Relaxed structures from a DFT study of the etch step (*O)2SiF2 + CHF3(g) → (*O)SiF3 + *OCHF2 (CHF3 breaking the Si-O back bond) on amorphous SiO2 with 4.1 F per nm²

They can include metastable forms, forms that only their symmetry keeps from distorting, and reference structures, such as a clean host or a free molecule. Many lattices were held, and may come from another functional. Learned potentials proposed many of the starting structures, and made any amorphous part.

A slab (1 C, 9 F, 7 H, 54 O and 29 Si atoms), relaxed in r2SCAN+rVV10 with the first 34 atoms held:
100
Lattice="12.0481 0 0 -0.1842 12.0409 0 0 0 25" pbc="T T F"
H 6.495 8.504 6
H 1.397 2.37 6.221
H 5.891 4.253 6.189
H 11.44 11.547 6.236
O 0.269 11.59 6.618
O 0.771 2.226 6.933
O 8.161 3.645 7.092
H 10.634 4.226 7.212
Si 6.606 3.958 7.436
Si 6.571 8.685 7.449
Si 0.771 0.764 7.654
O 7.192 10.182 7.744
H 2.94 4.14 7.884
Si 9.444 3.98 8.027
O 5.941 2.668 8.148
O 7.549 7.546 8.092
O 5.076 8.57 8.086
O 2.237 0.405 8.21
O 6.488 5.182 8.481
O 9.145 0.083 8.704
O 11.695 0.874 8.784
O 9.067 5.368 8.81
O 3.884 10.753 8.875
O 9.703 2.679 8.951
Si 7.654 6.183 8.968
Si 7.948 10.878 9
Si 3.326 0.06 9.346
Si 10.2 1.178 9.301
Si 4.285 9.267 9.312
O 8.806 9.659 9.647
O 2.968 8.441 9.835
O 6.863 11.426 10.101
O 5.329 9.28 10.562
O 2.308 11.819 10.685
Si 3.013 4.298 9.331
O 2.99 5.892 9.482
O 4.47 1.166 9.661
Si 5.36 2.518 9.663
O 4.387 3.755 9.988
O 1.811 3.575 10.145
O 7.307 6.458 10.517
Si 2.829 7.029 10.588
O 6.537 2.624 10.79
O 10.359 1.093 10.902
Si 9.184 9.463 11.225
O 1.377 6.803 11.293
O 11.739 3.29 11.544
O 10.673 9.977 11.515
O 4.107 7.046 11.6
O 9.062 3.193 11.73
Si 1.308 3.316 11.666
O 8.995 7.947 11.746
Si 7.115 11.499 11.709
Si 10.467 2.371 11.901
Si 4.953 8.409 11.921
O 7.976 0.874 12.046
Si 7.634 2.45 11.966
Si 7.633 7.095 11.957
Si 2.001 0.285 12.137
O 8.158 10.351 12.098
O 1.944 1.917 12.218
O 0.328 11.776 12.357
O 6.397 7.994 12.505
O 1.709 4.583 12.628
O 5.864 11.381 12.737
Si 1.173 6.122 12.762
Si 11.416 10.576 12.819
O 3.993 9.29 12.869
O 7.894 5.907 13.048
O 2.756 11.639 13.266
O 10.717 1.845 13.399
O 11.725 6.097 13.444
O 0.208 9.328 13.41
O 7.173 2.825 13.479
O 1.954 7.194 13.717
O 10.361 11.25 13.868
F 5.9 5.498 13.974
Si 3.373 10.306 13.966
C 7.208 5.767 14.215
Si 1.175 8.474 14.394
Si 5.917 11.405 14.381
Si 10.288 0.704 14.453
Si 7.415 1.922 14.814
H 7.635 4.977 14.829
O 6.209 0.867 14.944
O 8.769 1.044 14.867
F 7.23 6.937 14.926
O 2.298 9.516 14.89
F 7.146 10.55 14.859
O 4.561 10.772 14.944
Si 11.535 6.36 15.052
O 9.985 6.406 15.491
O 0.199 7.765 15.484
F 11.186 0.857 15.733
F 0.186 5.168 15.809
F 7.395 2.925 16.021
F 8.726 8.334 16.758
Si 9.293 6.884 16.871
F 8.163 5.878 17.267
F 10.372 6.874 18.011
